Relaxed structures from a DFT study of gaseous TaF4(NHMe); name: tetrafluoro(methylamido)tantalum

They can include metastable forms and fragments. An ion may have rearranged or come apart. Learned potentials proposed many of the starting structures.

The neutral form of TaF4(NHMe) (1 C, 4 F, 4 H, 1 N and 1 Ta atoms, singlet), relaxed in ωB97X-D3(BJ):
11
pbc="F F F"
Ta 1.319 -0.416 0.353
F 1.213 -0.459 -1.53
F 1.308 -0.341 2.241
F 2.657 0.894 0.277
F 1.646 -2.261 0.398
C -1.492 0.46 -0.659
N -0.528 0.184 0.403
H -1.035 0.263 -1.627
H -2.374 -0.177 -0.555
H -1.809 1.507 -0.631
H -0.906 0.346 1.329

The cation of TaF4(NHMe) (1 C, 4 F, 4 H, 1 N and 1 Ta atoms, charge +1, doublet), relaxed in ωB97X-D3(BJ):
11
pbc="F F F"
Ta -0.919 1.289 0.298
F -2.305 0.793 -0.789
F 0.584 2.009 -0.449
F -0.68 0.452 1.906
F -1.668 2.835 0.925
C 1.162 -1.248 -0.103
N -0.065 -0.638 -0.502
H 1.676 -0.668 0.66
H 0.956 -2.265 0.265
H 1.806 -1.381 -0.986
H -0.547 -1.178 -1.224

The anion of TaF4(NHMe) (1 C, 4 F, 4 H, 1 N and 1 Ta atoms, charge -1, doublet), relaxed in ωB97X-D3(BJ):
11
pbc="F F F"
Ta 0.789 -0.607 1.045
F 2.155 -0.653 -0.421
F 0.705 -2.532 0.947
F 1.889 0.7 1.943
F -0.527 -0.592 2.563
C -0.698 0.67 -1.363
N -0.682 0.245 0.023
H -0.88 1.751 -1.468
H 0.273 0.453 -1.814
H -1.465 0.148 -1.954
H -1.561 0.417 0.499

The neutral form of TaF3(NHMe) (1 C, 3 F, 4 H, 1 N and 1 Ta atoms, doublet), relaxed in ωB97X-D3(BJ):
10
pbc="F F F"
Ta -1.377 0.556 0.487
F -0.498 0.453 2.146
F -2.763 0 -0.658
F -2.017 2.327 0.731
C 1.442 -0.504 -0.259
N 0 -0.458 -0.483
H 1.817 -1.523 -0.391
H 1.986 0.158 -0.94
H 1.662 -0.198 0.765
H -0.252 -0.81 -1.399

The cation of TaF3(NHMe) (1 C, 3 F, 4 H, 1 N and 1 Ta atoms, charge +1, singlet), relaxed in ωB97X-D3(BJ):
10
pbc="F F F"
Ta -0.307 1.331 0.503
F -0.192 2.975 -0.267
F 0.75 1.134 1.982
F -2.002 0.847 0.995
C 0.226 -1.366 -0.291
N 0.274 0.046 -0.741
H -0.165 -1.422 0.733
H 1.231 -1.789 -0.292
H -0.439 -1.937 -0.937
H 0.624 0.181 -1.685

The anion of TaF3(NHMe) (1 C, 3 F, 4 H, 1 N and 1 Ta atoms, charge -1, singlet), relaxed in ωB97X-D3(BJ):
10
pbc="F F F"
Ta -1.381 0.695 0.444
F -0.079 1.093 1.799
F -2.566 0.216 -0.995
F -2.769 1.673 1.391
C 1.451 -0.597 -0.242
N 0.061 -0.329 -0.537
H 1.66 -1.674 -0.141
H 2.129 -0.201 -1.013
H 1.715 -0.121 0.705
H -0.222 -0.756 -1.41
